Relaxed point defects in ScIr2Si2 (I4/mmm)

Each is one defect in a periodic cell, named by the atoms that it adds and removes. Nearby atoms may have rearranged, and its site needn't be the most stable one. Unless it was free, the lattice is the bulk crystal's, which may come from another functional.

One interstitial H atom (HIr4Sc2Si4), relaxed in r2SCAN with the lattice free:
11
Lattice="2.0205 -2.005 -4.8811 -2.0206 2.005 -4.8811 4.0356 4.0046 0" pbc="T T T"
Sc 4.015 3.956 -9.676
Si 1.963 1.993 -8.556
Ir 3.975 2.006 -7.263
Ir 1.957 0.004 -7.228
Si 3.889 4.017 -6.007
H 1.957 0.004 -5.531
Sc 1.915 2.062 -4.795
Si 3.966 4.025 -3.675
Ir 3.975 2.006 -2.451
Ir 1.957 0.004 -2.408
Si 2.041 2.001 -1.126
